Relaxed structures: Fm-3m NiO(100) on F-43m AlAs(110)

4 cells of NiO(100) on 3 of AlAs(110), with [01-1] along [001]; the film is strained by +2.4% and −3.3% in the plane and +0.4% along its normal. The learned potential PET-MAD placed the film on the substrate, for up to three pairs of terminations. DFT then relaxed up to 6 Å on each side of the interface, with the rest of the substrate held and the rest of the film rigid, and the same atoms of each slab alone.

The interface (27 Al, 27 As, 72 Ni and 72 O atoms), relaxed in r2SCAN+rVV10:
198
Lattice="0 5.6672 0 -12.0219 0 0 0 0 50.4" pbc="T T F"
As -10.022 4.08 7.319
As -6.015 4.08 7.319
As -2.008 4.08 7.319
Al -8.018 5.238 7.998
Al -4.011 5.238 7.998
Al -0.003 5.238 7.998
Al -10.018 2.849 9.44
Al -6.01 2.849 9.44
Al -2.003 2.849 9.44
As -8.015 1.425 9.554
As -4.008 1.425 9.554
As -0.001 1.425 9.554
As -10.017 4.222 11.517
As -6.01 4.222 11.517
As -2.003 4.222 11.517
Al -12.02 5.653 11.557
Al -8.013 5.653 11.557
Al -4.006 5.653 11.557
As -8.015 1.417 13.54
As -4.007 1.417 13.54
As 0 1.417 13.54
Al -10.018 2.834 13.54
Al -6.011 2.834 13.54
Al -2.004 2.834 13.54
Al -8.015 0 15.543
Al -4.007 0 15.543
Al 0 0 15.543
As -10.018 4.25 15.543
As -6.011 4.25 15.543
As -2.004 4.25 15.543
As -8.015 1.417 17.547
As -4.007 1.417 17.547
As 0 1.417 17.547
Al -10.018 2.834 17.547
Al -6.011 2.834 17.547
Al -2.004 2.834 17.547
As -2.004 4.259 19.547
Al -12.011 0.003 19.59
Al -8.015 0.009 19.572
Al -4.019 0.003 19.59
As -10.018 4.234 19.582
As -6.011 4.234 19.582
Al -2.004 2.775 21.499
As -8.015 1.515 21.578
Al -10.109 2.848 21.637
Al -5.921 2.848 21.637
As -3.977 1.362 21.659
As -0.032 1.362 21.658
Al -8.016 5.388 23.189
As -2.004 4.008 23.572
As -10.094 4.258 23.644
As -5.937 4.259 23.644
Al -3.861 5.59 23.705
Al -0.147 5.591 23.705
O -3.589 0.504 25.408
O -0.417 0.506 25.408
Ni -2.002 1.985 25.668
Ni -2.002 4.565 26.001
Ni -10.885 4.495 26.074
Ni -5.14 4.495 26.074
Ni -10.983 1.762 26.184
Ni -5.042 1.762 26.185
O -3.54 3.201 26.245
O -0.463 3.201 26.245
O -9.495 0.32 26.277
O -6.53 0.321 26.278
Ni -8.012 1.718 26.318
Ni -8.012 4.534 26.269
O -9.471 3.099 26.41
O -6.554 3.099 26.411
O -2.001 4.651 28.15
Ni -3.478 3.167 28.229
Ni -0.524 3.168 28.229
Ni -9.531 0.312 28.303
Ni -6.493 0.312 28.304
Ni -3.487 0.344 28.301
Ni -0.515 0.344 28.301
O -11.064 1.715 28.268
O -4.96 1.715 28.269
O -2.001 1.716 28.263
O -11.065 4.602 28.259
O -8.012 4.571 28.346
O -4.959 4.602 28.259
O -8.012 1.714 28.371
Ni -9.529 3.152 28.356
Ni -6.495 3.152 28.357
Ni -2.001 1.741 30.347
O -9.532 0.316 30.391
O -6.492 0.316 30.391
O -3.492 0.312 30.368
O -0.509 0.312 30.368
Ni -11.031 1.734 30.369
Ni -8.012 1.725 30.397
Ni -4.993 1.734 30.369
O -9.529 3.149 30.401
O -6.495 3.148 30.401
O -3.493 3.157 30.358
O -0.509 3.157 30.358
Ni -11.03 4.567 30.362
Ni -8.012 4.57 30.391
Ni -4.993 4.567 30.362
Ni -2.001 4.566 30.353
Ni -9.514 0.309 32.453
Ni -6.509 0.309 32.453
Ni -3.504 0.309 32.453
Ni -0.498 0.309 32.453
O -11.017 1.725 32.453
O -8.012 1.725 32.453
O -5.006 1.725 32.453
O -2.001 1.725 32.453
Ni -9.514 3.142 32.453
Ni -6.509 3.142 32.453
Ni -3.504 3.142 32.453
Ni -0.498 3.142 32.453
O -11.017 4.559 32.453
O -8.012 4.559 32.453
O -5.006 4.559 32.453
O -2.001 4.559 32.453
O -9.514 0.304 34.535
O -6.509 0.304 34.535
O -3.504 0.304 34.535
O -0.498 0.304 34.535
Ni -11.017 1.72 34.535
Ni -8.012 1.72 34.535
Ni -5.006 1.72 34.535
Ni -2.001 1.72 34.535
O -9.514 3.137 34.535
O -6.509 3.137 34.535
O -3.504 3.137 34.535
O -0.498 3.137 34.535
Ni -11.017 4.554 34.535
Ni -8.012 4.554 34.535
Ni -5.006 4.554 34.535
Ni -2.001 4.554 34.535
Ni -9.514 0.299 36.618
Ni -6.509 0.299 36.618
Ni -3.504 0.299 36.618
Ni -0.498 0.299 36.618
O -11.017 1.716 36.618
O -8.012 1.716 36.618
O -5.006 1.716 36.618
O -2.001 1.716 36.618
Ni -9.514 3.132 36.618
Ni -6.509 3.132 36.618
Ni -3.504 3.132 36.618
Ni -0.498 3.132 36.618
O -11.017 4.549 36.618
O -8.012 4.549 36.618
O -5.006 4.549 36.618
O -2.001 4.549 36.618
O -9.517 0.301 38.714
O -6.511 0.301 38.714
O -3.506 0.301 38.714
O -0.5 0.301 38.714
Ni -11.019 1.716 38.732
Ni -8.014 1.716 38.732
Ni -5.008 1.716 38.732
Ni -2.003 1.716 38.732
O -9.515 3.132 38.714
O -6.51 3.132 38.714
O -3.504 3.132 38.714
O -0.499 3.132 38.714
Ni -11.019 4.55 38.731
Ni -8.013 4.55 38.731
Ni -5.008 4.55 38.731
Ni -2.002 4.55 38.731
Ni -9.515 0.298 40.839
Ni -6.51 0.298 40.839
Ni -3.504 0.298 40.839
Ni -0.499 0.298 40.839
O -11.017 1.715 40.822
O -8.011 1.715 40.822
O -5.006 1.715 40.822
O -2 1.715 40.822
Ni -9.516 3.132 40.838
Ni -6.51 3.132 40.838
Ni -3.505 3.132 40.838
Ni -0.499 3.132 40.838
O -11.019 4.549 40.819
O -8.013 4.549 40.819
O -5.008 4.549 40.819
O -2.002 4.549 40.819
Ni -11.021 1.716 42.942
Ni -8.015 1.716 42.942
Ni -5.01 1.716 42.942
Ni -2.005 1.716 42.942
Ni -11.021 4.549 42.94
Ni -8.015 4.549 42.94
Ni -5.01 4.549 42.94
Ni -2.004 4.549 42.94
O -9.518 0.298 42.955
O -6.513 0.298 42.955
O -3.507 0.298 42.955
O -0.502 0.298 42.955
O -9.517 3.134 42.954
O -6.512 3.134 42.954
O -3.506 3.134 42.954
O -0.501 3.134 42.954

The strained slab of Fm-3m NiO(100) alone (72 Ni and 72 O atoms), relaxed in r2SCAN+rVV10:
144
Lattice="0 5.6672 0 -12.0219 0 0 0 0 30.24" pbc="T T F"
O -9.515 0.334 6.784
O -6.509 0.334 6.784
O -3.504 0.334 6.784
O -0.498 0.334 6.784
Ni -11.017 1.754 6.798
Ni -8.012 1.754 6.798
Ni -5.006 1.754 6.798
Ni -2.001 1.754 6.798
O -9.515 3.168 6.784
O -6.509 3.167 6.784
O -3.504 3.168 6.784
O -0.498 3.167 6.784
Ni -11.018 4.588 6.798
Ni -8.012 4.588 6.798
Ni -5.007 4.588 6.798
Ni -2.001 4.588 6.798
Ni -9.514 0.325 8.843
Ni -6.509 0.325 8.843
Ni -3.503 0.325 8.843
Ni -0.498 0.325 8.843
Ni -9.515 3.158 8.843
Ni -6.509 3.158 8.843
Ni -3.504 3.158 8.843
Ni -0.498 3.158 8.843
O -11.017 1.74 8.858
O -8.012 1.74 8.858
O -5.006 1.74 8.858
O -2.001 1.74 8.858
O -11.017 4.574 8.858
O -8.012 4.573 8.858
O -5.006 4.574 8.858
O -2.001 4.573 8.858
O -9.514 0.324 10.946
O -6.508 0.324 10.946
O -3.503 0.324 10.946
O -0.497 0.324 10.946
Ni -11.016 1.74 10.942
Ni -8.011 1.74 10.942
Ni -5.005 1.74 10.942
Ni -2 1.74 10.942
O -9.514 3.158 10.946
O -6.508 3.157 10.946
O -3.503 3.158 10.946
O -0.497 3.158 10.946
Ni -11.016 4.574 10.942
Ni -8.011 4.574 10.942
Ni -5.006 4.574 10.942
Ni -2 4.574 10.942
Ni -9.513 0.324 13.036
Ni -6.507 0.324 13.036
Ni -3.502 0.324 13.036
Ni -0.496 0.324 13.036
O -11.015 1.741 13.036
O -8.01 1.741 13.036
O -5.005 1.741 13.036
O -1.999 1.741 13.036
Ni -9.513 3.158 13.036
Ni -6.507 3.158 13.036
Ni -3.502 3.158 13.036
Ni -0.496 3.158 13.036
O -11.015 4.575 13.036
O -8.01 4.575 13.036
O -5.005 4.575 13.036
O -1.999 4.575 13.036
O -9.513 0.319 15.118
O -6.507 0.319 15.118
O -3.502 0.319 15.118
O -0.496 0.319 15.118
Ni -11.015 1.736 15.118
Ni -8.01 1.736 15.118
Ni -5.005 1.736 15.118
Ni -1.999 1.736 15.118
O -9.513 3.153 15.118
O -6.507 3.153 15.118
O -3.502 3.153 15.118
O -0.496 3.153 15.118
Ni -11.015 4.57 15.118
Ni -8.01 4.57 15.118
Ni -5.005 4.57 15.118
Ni -1.999 4.57 15.118
Ni -9.513 0.314 17.2
Ni -6.507 0.314 17.2
Ni -3.502 0.314 17.2
Ni -0.496 0.314 17.2
O -11.015 1.731 17.2
O -8.01 1.731 17.2
O -5.005 1.731 17.2
O -1.999 1.731 17.2
Ni -9.513 3.148 17.2
Ni -6.507 3.148 17.2
Ni -3.502 3.148 17.2
Ni -0.496 3.148 17.2
O -11.015 4.565 17.2
O -8.01 4.565 17.2
O -5.005 4.565 17.2
O -1.999 4.565 17.2
O -9.515 0.317 19.297
O -6.509 0.317 19.297
O -3.504 0.317 19.297
O -0.498 0.317 19.297
Ni -11.017 1.732 19.314
Ni -8.012 1.732 19.314
Ni -5.006 1.732 19.314
Ni -2.001 1.732 19.314
O -9.514 3.148 19.296
O -6.508 3.148 19.296
O -3.503 3.148 19.296
O -0.497 3.148 19.296
Ni -11.017 4.566 19.314
Ni -8.011 4.566 19.314
Ni -5.006 4.566 19.314
Ni -2.001 4.566 19.314
Ni -9.514 0.314 21.421
Ni -6.508 0.314 21.421
Ni -3.502 0.314 21.421
Ni -0.497 0.314 21.421
O -11.015 1.731 21.404
O -8.01 1.731 21.404
O -5.004 1.731 21.404
O -1.999 1.731 21.404
Ni -9.514 3.148 21.421
Ni -6.509 3.148 21.421
Ni -3.503 3.148 21.421
Ni -0.498 3.148 21.421
O -11.017 4.564 21.402
O -8.011 4.564 21.402
O -5.006 4.564 21.402
O -2.001 4.564 21.402
O -9.517 0.314 23.538
O -6.511 0.314 23.538
O -3.506 0.314 23.538
O -0.5 0.314 23.538
Ni -11.019 1.731 23.525
Ni -8.014 1.731 23.525
Ni -5.008 1.731 23.525
Ni -2.003 1.731 23.525
O -9.515 3.15 23.536
O -6.51 3.15 23.536
O -3.505 3.15 23.536
O -0.499 3.15 23.536
Ni -11.019 4.565 23.522
Ni -8.014 4.565 23.522
Ni -5.008 4.565 23.522
Ni -2.003 4.565 23.522
